Relaxed surfaces of Y4OSb3 (P4/nmm)

Miller indices refer to the conventional cell with roughly a = 4.3 Å, c = 20.9 Å. A slab's termination, or an adsorbate's site, needn't be the most stable one. Unless it was free, the lattice is the bulk crystal's, which may come from another functional.

A (001) slab (2 O, 6 Sb and 8 Y atoms), relaxed in PBEsol with the first 8 atoms held:
16
Lattice="4.3727 0 0 0 4.3727 0 0 0 33.2326" pbc="T T F"
O 1.093 1.093 12.907
Y 3.28 1.093 13.577
Y 1.093 3.28 13.577
O 3.28 3.28 14.246
Sb 1.093 1.093 16.207
Y 3.28 3.28 16.541
Y 1.093 1.093 19.452
Sb 3.28 3.28 19.503
Sb 1.093 1.093 7.53
Y 3.28 3.28 7.909
Y 1.093 1.093 10.591
Sb 3.28 3.28 10.986
Sb 1.093 1.093 22.464
Y 3.28 3.28 22.562
Y 1.093 1.093 25.425
Sb 3.28 3.28 25.683

A (001) slab (2 O, 6 Sb and 8 Y atoms), relaxed in PBEsol:
16
Lattice="4.3727 0 0 0 4.3727 0 0 0 33.246" pbc="T T F"
Sb 3.28 3.28 7.578
Y 1.093 1.093 7.77
Sb 1.093 1.093 10.715
Y 3.28 3.28 10.719
Y 1.093 1.093 13.672
Sb 3.28 3.28 13.971
O 1.093 1.093 15.967
Y 3.28 1.093 16.623
Y 1.093 3.28 16.623
O 3.28 3.28 17.279
Sb 1.093 1.093 19.275
Y 3.28 3.28 19.574
Y 1.093 1.093 22.527
Sb 3.28 3.28 22.531
Y 3.28 3.28 25.476
Sb 1.093 1.093 25.668

A (110) slab (8 O, 24 Sb and 32 Y atoms), relaxed in PBEsol:
64
Lattice="6.1839 0 0 0 20.8992 0 0 0 27.6678" pbc="T T F"
Y 4.638 0 7.861
Sb 6.169 2.63 9.024
Sb 3.107 18.269 9.024
Sb 3.086 5.961 9.076
Sb 0.001 8.895 9.105
Sb 3.091 12.004 9.105
Sb 0.005 14.938 9.076
O 3.197 0.816 9.159
O 6.079 20.084 9.159
Y 3.092 3.035 9.436
Y 6.176 5.897 9.42
Y 3.094 8.987 9.419
Y 6.182 11.913 9.419
Y 3.1 15.002 9.42
Y 0 17.864 9.436
Y 1.546 0 10.407
Y 4.638 0 10.819
O 0.061 0.637 12.216
Y 0.032 2.926 12.221
Y 3.06 17.974 12.221
O 3.031 20.262 12.216
Y 3.104 5.873 12.251
Y 0.004 8.964 12.255
Y 3.088 11.935 12.255
Y 6.171 15.026 12.251
Sb 3.134 2.626 12.37
Sb 0.012 5.912 12.375
Sb 3.096 8.899 12.373
Sb 6.18 12 12.373
Sb 3.08 14.987 12.375
Sb 6.142 18.273 12.37
Y 1.546 0 13.763
Y 4.638 0 13.904
Sb 0.042 2.626 15.298
Sb 3.104 5.912 15.293
Sb 0.004 8.899 15.295
Sb 3.088 12 15.295
Sb 6.172 14.987 15.293
Sb 3.05 18.273 15.298
Y 3.124 2.926 15.446
Y 0.013 5.873 15.417
Y 3.096 8.964 15.412
Y 6.18 11.935 15.412
Y 3.079 15.026 15.417
Y 6.151 17.974 15.446
O 3.153 0.637 15.452
O 6.123 20.262 15.452
Y 1.546 0 16.849
Y 4.638 0 17.261
Y 0 3.035 18.232
Y 3.084 5.897 18.248
Y 0.002 8.987 18.249
Y 3.09 11.913 18.249
Y 0.008 15.002 18.248
Y 3.092 17.864 18.232
O 0.105 0.816 18.509
O 2.987 20.084 18.509
Sb 3.077 2.63 18.644
Sb 6.178 5.961 18.592
Sb 3.093 8.895 18.563
Sb 6.183 12.004 18.563
Sb 3.097 14.938 18.592
Sb 0.015 18.269 18.644
Y 1.546 0 19.807

A (111) slab (8 O, 24 Sb and 32 Y atoms), relaxed in PBEsol:
64
Lattice="6.1839 0 0 3.092 21.1267 0 0 0 27.3386" pbc="T T F"
O 6.184 0.51 7.801
Sb 3.092 2.333 7.956
Y 6.184 2.665 8.133
Sb 6.184 5.644 8.362
Y 3.092 5.537 8.675
Sb 3.092 8.575 8.787
Y 4.635 20.843 8.999
Y 7.733 20.843 8.999
Y 6.184 8.611 9.098
Sb 6.184 11.663 9.2
Y 3.092 11.546 9.493
Sb 3.092 14.629 9.586
Y 6.184 14.6 9.909
Sb 6.184 17.966 9.898
Y 3.092 17.517 10.299
O 3.092 19.842 10.381
O 3.092 0.023 10.697
Sb 6.184 1.922 11.084
Y 3.092 2.255 11.099
Y 6.184 5.135 11.476
Sb 3.092 5.183 11.615
Y 3.092 8.21 11.909
Sb 6.184 8.115 12.016
Y 4.637 20.232 12.107
Y 7.731 20.232 12.107
Y 6.184 11.143 12.307
Sb 3.092 11.2 12.431
Y 3.092 14.22 12.718
Sb 6.184 14.153 12.837
Y 6.184 17.124 13.135
Sb 3.092 17.412 13.264
O 6.184 19.369 13.558
O 3.092 20.621 13.78
Sb 3.092 1.452 14.075
Y 6.184 1.741 14.204
Sb 6.184 4.711 14.502
Y 3.092 4.644 14.62
Sb 3.092 7.664 14.908
Y 6.184 7.721 15.032
Y 4.639 19.759 15.231
Y 7.729 19.759 15.231
Sb 6.184 10.749 15.323
Y 3.092 10.654 15.429
Sb 3.092 13.681 15.723
Y 6.184 13.729 15.863
Y 3.092 16.609 16.24
Sb 6.184 16.942 16.254
O 3.092 18.841 16.641
Y 3.092 1.347 17.04
O 6.184 20.148 16.958
Sb 6.184 0.898 17.44
Y 6.184 4.264 17.429
Sb 3.092 4.235 17.752
Y 3.092 7.318 17.845
Sb 6.184 7.201 18.138
Y 6.184 10.253 18.241
Y 4.641 19.147 18.339
Y 7.727 19.147 18.339
Sb 3.092 10.289 18.552
Y 3.092 13.327 18.663
Sb 6.184 13.22 18.977
Y 6.184 16.199 19.206
Sb 3.092 16.531 19.383
O 6.184 18.354 19.538
